Relaxed structures from a DFT study of perovskite LaAlO3; (001) film at +1% biaxial strain

They can include metastable forms, forms that only their symmetry keeps from distorting, and reference structures, such as a clean host or a free molecule. Many lattices were held, and may come from another functional. Learned potentials proposed many of the starting structures, and made any amorphous part.

A crystal, started in the perovskite structure (LaAlO3), loosely relaxed in PBEsol while clamped as a (001) film:
{"group": "C2/m", "cell": {"a": 7.634, "b": 7.491, "c": 5.398, "beta": 135.0}, "sites": [["Al", "4f", 0.25, 0.25, 0.5], ["La", "4i", 0.2489, 0, 0.9991], ["O", "4g", 0, 0.2265, 0], ["O", "4h", 0, 0.2246, 0.5], ["O", "4i", 0.2025, 0.5, 0.4547]]}

A crystal, started in the perovskite structure (LaAlO3), relaxed in PBEsol while clamped as a (001) film:
{"group": "Imma", "cell": {"a": 5.398, "b": 7.49, "c": 5.398}, "sites": [["Al", "4b", 0, 0, 0.5], ["La", "4e", 0, 0.25, 0.9989], ["O", "4e", 0, 0.25, 0.4527], ["O", "8g", 0.25, 0.0244, 0.75]]}

A crystal, started in the perovskite structure (LaAlO3), relaxed in r2SCAN+rVV10 while clamped as a (001) film:
{"group": "Imma", "cell": {"a": 5.4, "b": 7.498, "c": 5.4}, "sites": [["Al", "4b", 0, 0, 0.5], ["La", "4e", 0, 0.25, 0.9999], ["O", "4e", 0, 0.25, 0.4622], ["O", "8g", 0.25, 0.0192, 0.75]]}

A crystal, started in the perovskite structure (LaAlO3), relaxed in LDA while clamped as a (001) film:
{"group": "Imma", "cell": {"a": 5.354, "b": 7.431, "c": 5.354}, "sites": [["Al", "4b", 0, 0, 0.5], ["La", "4e", 0, 0.25, 0.9994], ["O", "4e", 0, 0.25, 0.4569], ["O", "8g", 0.25, 0.022, 0.75]]}
